Relaxed structures from a DFT study of atomic H adsorbed on Si-terminated C54-TiSi2(111) precovered with 10.3 Cl per nm²

They can include metastable forms and reference structures, such as a clean host or a free molecule. Learned potentials proposed many of the starting structures, and made any amorphous part.

A slab (Cl14HSi48Ti24), relaxed in rev-vdW-DF2 with the first 30 atoms held:
87
Lattice="11.8869 0 0 -3.2621 11.4608 0 0 0 22.5" pbc="T T F"
Si 0.07 2.651 6
Si 6.014 2.651 6
Si 2.945 6.471 6
Si 8.889 6.471 6
Si -0.123 10.292 6
Si 5.82 10.292 6
Si 3.042 1.896 6.934
Si 8.986 1.896 6.934
Si -0.026 5.716 6.934
Si 5.917 5.716 6.934
Si 2.849 9.536 6.934
Si 8.792 9.536 6.934
Ti 5.072 0.384 7.256
Ti 11.016 0.384 7.256
Ti 2.004 4.204 7.256
Ti 7.947 4.204 7.256
Ti -1.065 8.024 7.256
Ti 4.879 8.024 7.256
Ti -0.968 3.448 8.19
Ti 4.975 3.448 8.19
Ti 1.907 7.269 8.19
Ti 7.85 7.269 8.19
Ti -1.162 11.089 8.19
Ti 4.782 11.089 8.19
Si 1.062 1.936 8.512
Si 7.005 1.936 8.512
Si 3.937 5.757 8.512
Si 9.88 5.757 8.512
Si 0.868 9.577 8.512
Si 6.812 9.577 8.512
Si 3.955 1.166 9.423
Si 9.991 1.196 9.418
Si 6.911 5.032 9.44
Si 0.899 5.065 9.395
Si -2.154 8.848 9.404
Si 3.773 8.849 9.466
Si 2.8 3.536 9.624
Si 8.888 3.448 9.706
Si -0.19 7.3 9.656
Si 5.777 7.276 9.662
Si 2.722 11.134 9.726
Si 8.651 11.087 9.683
Si 0.008 2.697 10.578
Si 8.84 6.526 10.647
Si -0.222 10.276 10.58
Si 6.101 2.771 10.713
Si 2.818 6.499 10.682
Si 5.756 10.359 10.728
Ti 7.694 8.748 10.949
Ti 8.006 1.23 10.976
Ti -1.086 4.954 11.005
Ti 4.882 5.034 11.037
Ti 1.985 1.106 11.104
Ti 1.875 8.869 11.313
Si 3.945 2.72 11.627
Ti 4.739 8.006 11.836
Ti 10.952 0.349 11.941
Ti -1.224 7.997 11.904
Ti 4.889 0.307 11.98
Ti 7.938 4.188 11.979
Si 6.833 6.413 11.968
Si -2.33 10.204 11.981
Ti 1.896 4.169 12.064
Si 0.751 6.474 12.058
Si 9.989 2.671 12.165
Si 3.898 10.523 12.209
Si 0.318 2.409 13.146
H -2.903 11.139 13.135
Si 0.254 9.607 13.242
Si 9.675 5.55 13.314
Cl 2.796 0.385 13.397
Si 7.463 1.65 13.384
Si 4.608 4.964 13.438
Cl 6.696 8.168 13.374
Cl 3.079 8.145 13.501
Cl 1.366 5.694 14.017
Cl 9.666 7.592 14.133
Cl 5.495 1.035 14.285
Cl 3.358 3.418 14.338
Si 4.822 11.091 14.343
Cl 6.947 11.084 14.346
Cl 7.359 3.545 14.437
Cl 10.341 4.732 15.138
Cl 0.526 1.974 15.223
Cl 5.068 5.931 15.229
Cl 0.54 9.429 15.306
Cl 4.335 10.315 16.193

A slab (Cl14HSi48Ti24), relaxed in rev-vdW-DF2 with the first 30 atoms held:
87
Lattice="11.8869 0 0 -3.2621 11.4608 0 0 0 22.5" pbc="T T F"
Si 0.07 2.651 6
Si 6.014 2.651 6
Si 2.945 6.471 6
Si 8.889 6.471 6
Si -0.123 10.292 6
Si 5.82 10.292 6
Si 3.042 1.896 6.934
Si 8.986 1.896 6.934
Si -0.026 5.716 6.934
Si 5.917 5.716 6.934
Si 2.849 9.536 6.934
Si 8.792 9.536 6.934
Ti 5.072 0.384 7.256
Ti 11.016 0.384 7.256
Ti 2.004 4.204 7.256
Ti 7.947 4.204 7.256
Ti -1.065 8.024 7.256
Ti 4.879 8.024 7.256
Ti -0.968 3.448 8.19
Ti 4.975 3.448 8.19
Ti 1.907 7.269 8.19
Ti 7.85 7.269 8.19
Ti -1.162 11.089 8.19
Ti 4.782 11.089 8.19
Si 1.062 1.936 8.512
Si 7.005 1.936 8.512
Si 3.937 5.757 8.512
Si 9.88 5.757 8.512
Si 0.868 9.577 8.512
Si 6.812 9.577 8.512
Si 9.96 1.206 9.389
Si 0.937 5.025 9.396
Si -2.131 8.857 9.43
Si 3.974 1.209 9.46
Si 6.884 5.01 9.455
Si 3.775 8.852 9.457
Si -0.195 7.269 9.643
Si 2.902 3.48 9.674
Si 8.877 3.456 9.71
Si 5.785 7.276 9.675
Si 2.703 11.134 9.706
Si 8.638 11.105 9.695
Si -0.028 2.645 10.559
Si -0.208 10.308 10.582
Si 2.842 6.522 10.666
Si 8.842 6.512 10.65
Si 5.782 10.379 10.673
Si 5.968 2.754 10.822
Ti 7.969 1.242 10.931
Ti -1.059 4.932 11.013
Ti 7.71 8.749 10.957
Ti 4.851 5.064 11.086
Ti 2.021 1.159 11.209
Ti 1.885 8.895 11.294
Ti 1.773 4.194 11.844
Ti 4.746 8.002 11.845
Si 0.751 6.526 11.913
Ti -1.226 7.987 11.909
Ti 4.929 0.329 12.001
Ti 10.94 0.343 11.995
Ti 7.951 4.153 12.002
Si 6.841 6.383 11.983
Si 3.919 2.85 12.062
Si -2.3 10.208 12.081
Si 3.9 10.504 12.116
Si 9.991 2.648 12.169
Si 0.361 2.456 13.127
Si 0.265 9.58 13.238
Si 9.688 5.543 13.313
H 6.569 10.923 13.321
Cl 2.905 0.383 13.443
Si 7.486 1.589 13.361
Cl 6.716 8.196 13.356
Cl 3.064 8.169 13.509
Si 4.244 5.186 13.596
Si 5.225 11.079 13.984
Cl 2.025 5.298 14.099
Cl 9.653 7.574 14.112
Cl 8.77 10.725 14.111
Cl 5.733 0.62 14.415
Cl 4.186 3.177 14.523
Cl 7.434 3.446 14.451
Cl -1.362 4.784 15.087
Cl 0.708 2.243 15.203
Cl 5.031 6.116 15.317
Cl 0.52 9.358 15.303
Cl 5.457 10.344 15.901

A slab (Cl14HSi48Ti24), relaxed in rev-vdW-DF2 with the first 30 atoms held:
87
Lattice="11.8869 0 0 -3.2621 11.4608 0 0 0 22.5" pbc="T T F"
Si 0.07 2.651 6
Si 6.014 2.651 6
Si 2.945 6.471 6
Si 8.889 6.471 6
Si -0.123 10.292 6
Si 5.82 10.292 6
Si 3.042 1.896 6.934
Si 8.986 1.896 6.934
Si -0.026 5.716 6.934
Si 5.917 5.716 6.934
Si 2.849 9.536 6.934
Si 8.792 9.536 6.934
Ti 5.072 0.384 7.256
Ti 11.016 0.384 7.256
Ti 2.004 4.204 7.256
Ti 7.947 4.204 7.256
Ti -1.065 8.024 7.256
Ti 4.879 8.024 7.256
Ti -0.968 3.448 8.19
Ti 4.975 3.448 8.19
Ti 1.907 7.269 8.19
Ti 7.85 7.269 8.19
Ti -1.162 11.089 8.19
Ti 4.782 11.089 8.19
Si 1.062 1.936 8.512
Si 7.005 1.936 8.512
Si 3.937 5.757 8.512
Si 9.88 5.757 8.512
Si 0.868 9.577 8.512
Si 6.812 9.577 8.512
Si 9.96 1.197 9.41
Si 0.947 5.019 9.406
Si -2.128 8.826 9.427
Si 3.809 8.848 9.43
Si 3.993 1.221 9.476
Si 6.872 4.994 9.471
Si 8.878 3.442 9.709
Si 2.933 3.482 9.73
Si -0.161 7.253 9.664
Si 5.796 7.263 9.709
Si 2.698 11.115 9.688
Si 8.644 11.092 9.677
Si -0.259 10.319 10.547
Si -0.014 2.661 10.554
Si 8.821 6.48 10.645
Si 5.795 10.346 10.652
Si 2.888 6.562 10.762
Si 5.919 2.716 10.86
Ti 7.961 1.175 10.99
Ti -1.038 4.963 11.013
Ti 7.717 8.729 10.962
Ti 1.785 8.878 11.023
Ti 4.855 5.059 11.148
Ti 2.053 1.178 11.254
Ti 10.962 0.345 11.932
Ti 1.784 4.183 11.892
Ti -1.244 7.934 11.898
Ti 4.813 8.075 11.898
Ti 4.878 0.263 11.992
Ti 7.966 4.146 11.962
Si 6.859 6.361 12.032
Si 0.811 6.581 11.956
Si 3.795 10.361 12.03
Si 9.952 2.604 12.132
Si -2.284 10.189 12.072
Si 3.966 2.867 12.334
H 0.27 3.811 12.982
Si 7.027 1.558 13.173
Si 0.446 2.231 13.185
Si 0.358 9.418 13.151
Si 9.622 5.517 13.325
Si 5.637 11.284 13.289
Cl 6.829 8.165 13.369
Cl 2.912 0.235 13.453
Si 4.23 5.708 13.597
Cl 9.707 7.532 14.147
Cl 3.664 7.883 14.054
Cl 8.654 10.671 14.059
Cl 2.128 5.229 14.217
Cl 5.836 0.287 14.447
Cl 7.344 3.284 14.352
Cl 4.115 2.854 14.486
Cl 10.463 4.673 15.064
Cl 0.755 2.151 15.249
Cl 0.693 9.164 15.203
Cl 5.34 5.665 15.383
Cl 5.701 11.442 15.403

A slab (Cl14HSi48Ti24), relaxed in rev-vdW-DF2 with the first 30 atoms held:
87
Lattice="11.8869 0 0 -3.2621 11.4608 0 0 0 22.5" pbc="T T F"
Si 0.07 2.651 6
Si 6.014 2.651 6
Si 2.945 6.471 6
Si 8.889 6.471 6
Si -0.123 10.292 6
Si 5.82 10.292 6
Si 3.042 1.896 6.934
Si 8.986 1.896 6.934
Si -0.026 5.716 6.934
Si 5.917 5.716 6.934
Si 2.849 9.536 6.934
Si 8.792 9.536 6.934
Ti 5.072 0.384 7.256
Ti 11.016 0.384 7.256
Ti 2.004 4.204 7.256
Ti 7.947 4.204 7.256
Ti -1.065 8.024 7.256
Ti 4.879 8.024 7.256
Ti -0.968 3.448 8.19
Ti 4.975 3.448 8.19
Ti 1.907 7.269 8.19
Ti 7.85 7.269 8.19
Ti -1.162 11.089 8.19
Ti 4.782 11.089 8.19
Si 1.062 1.936 8.512
Si 7.005 1.936 8.512
Si 3.937 5.757 8.512
Si 9.88 5.757 8.512
Si 0.868 9.577 8.512
Si 6.812 9.577 8.512
Si 9.961 1.199 9.413
Si 0.941 5.022 9.403
Si -2.127 8.846 9.433
Si 3.955 1.231 9.453
Si 6.887 5.016 9.459
Si 3.765 8.832 9.454
Si 2.918 3.494 9.688
Si 8.895 3.453 9.714
Si -0.183 7.261 9.656
Si 5.786 7.271 9.686
Si 8.645 11.094 9.677
Si 2.663 11.156 9.675
Si -0.031 2.66 10.563
Si -0.222 10.305 10.569
Si 6.015 2.781 10.716
Si 2.854 6.496 10.692
Si 8.824 6.499 10.656
Si 5.825 10.376 10.676
Ti 8.006 1.237 11.042
Ti -1.053 4.955 11.004
Ti 7.713 8.742 10.958
Ti 4.856 5.037 11.119
Ti 2.014 1.159 11.212
Ti 1.828 8.835 11.264
Ti 4.731 8.006 11.85
Ti 10.956 0.372 11.928
Ti 1.808 4.173 11.863
Si 0.758 6.497 11.934
Ti -1.237 7.975 11.911
Si 3.797 10.469 11.906
Ti 4.879 0.309 12.031
Si 3.983 2.779 12.033
Ti 7.96 4.185 11.951
Si 6.826 6.397 12.014
Si -2.302 10.205 12.091
Si 10.018 2.708 12.214
Si 6.812 1.712 13.119
Si 0.387 2.438 13.129
Si 0.231 9.57 13.239
Si 9.63 5.519 13.33
Si 8.921 0.344 13.411
Cl 6.676 8.215 13.375
Cl 2.878 0.366 13.492
Cl 3.076 8.215 13.518
H 4.831 10.434 13.48
Si 4.26 5.038 13.702
Cl 8.565 10.718 14.045
Cl 2.013 5.31 14.101
Cl 9.641 7.556 14.123
Cl 7.191 3.459 14.291
Cl 5.828 0.352 14.52
Cl 4.073 3.147 14.773
Cl 10.408 4.723 15.109
Cl 0.686 2.22 15.202
Cl 5.02 6.12 15.345
Cl 0.484 9.298 15.298
Cl 9.108 0.837 15.441

A slab (Cl14Si48Ti24), relaxed in rev-vdW-DF2 with the first 30 atoms held:
86
Lattice="11.8869 0 0 -3.2621 11.4608 0 0 0 22.5" pbc="T T F"
Si 0.07 2.651 6
Si 6.014 2.651 6
Si 2.945 6.471 6
Si 8.889 6.471 6
Si -0.123 10.292 6
Si 5.82 10.292 6
Si 3.042 1.896 6.934
Si 8.986 1.896 6.934
Si -0.026 5.716 6.934
Si 5.917 5.716 6.934
Si 2.849 9.536 6.934
Si 8.792 9.536 6.934
Ti 5.072 0.384 7.256
Ti 11.016 0.384 7.256
Ti 2.004 4.204 7.256
Ti 7.947 4.204 7.256
Ti -1.065 8.024 7.256
Ti 4.879 8.024 7.256
Ti -0.968 3.448 8.19
Ti 4.975 3.448 8.19
Ti 1.907 7.269 8.19
Ti 7.85 7.269 8.19
Ti -1.162 11.089 8.19
Ti 4.782 11.089 8.19
Si 1.062 1.936 8.512
Si 7.005 1.936 8.512
Si 3.937 5.757 8.512
Si 9.88 5.757 8.512
Si 0.868 9.577 8.512
Si 6.812 9.577 8.512
Si 9.963 1.192 9.411
Si 0.94 5.02 9.404
Si -2.13 8.848 9.432
Si 3.974 1.211 9.461
Si 6.885 5.014 9.459
Si 3.772 8.853 9.462
Si -0.193 7.261 9.645
Si 8.886 3.447 9.712
Si 2.913 3.485 9.682
Si 5.788 7.274 9.695
Si 2.71 11.142 9.722
Si 8.644 11.093 9.679
Si -0.034 2.653 10.563
Si -0.21 10.302 10.576
Si 2.865 6.513 10.684
Si 8.821 6.5 10.656
Si 5.776 10.361 10.659
Si 6.006 2.766 10.779
Ti 8.001 1.23 11.009
Ti -1.06 4.946 11.008
Ti 7.712 8.75 10.962
Ti 4.86 5.04 11.109
Ti 2.017 1.154 11.207
Ti 1.86 8.865 11.291
Ti 10.947 0.343 11.936
Ti 1.794 4.181 11.86
Si 0.759 6.51 11.906
Ti -1.235 7.974 11.911
Ti 4.742 8.029 11.869
Ti 4.891 0.3 12.029
Si 3.947 2.797 12.033
Ti 7.967 4.184 11.96
Si 6.829 6.392 12.021
Si -2.294 10.205 12.09
Si 3.871 10.472 12.112
Si 9.995 2.662 12.206
Si 0.366 2.434 13.122
Si 6.967 1.665 13.16
Si 0.242 9.565 13.244
Si 9.65 5.528 13.329
Si 8.887 0.004 13.376
Cl 6.697 8.194 13.386
Cl 2.878 0.368 13.475
Cl 3.052 8.162 13.528
Si 4.262 5.084 13.654
Cl 2.033 5.266 14.111
Cl 9.65 7.561 14.124
Cl 8.615 10.709 14.054
Cl 7.309 3.407 14.346
Cl 5.79 0.416 14.497
Cl 4.144 3.119 14.635
Cl 10.446 4.739 15.103
Cl 0.683 2.212 15.195
Cl 5.034 6.084 15.339
Cl 0.482 9.319 15.308
Cl 8.992 0.318 15.464
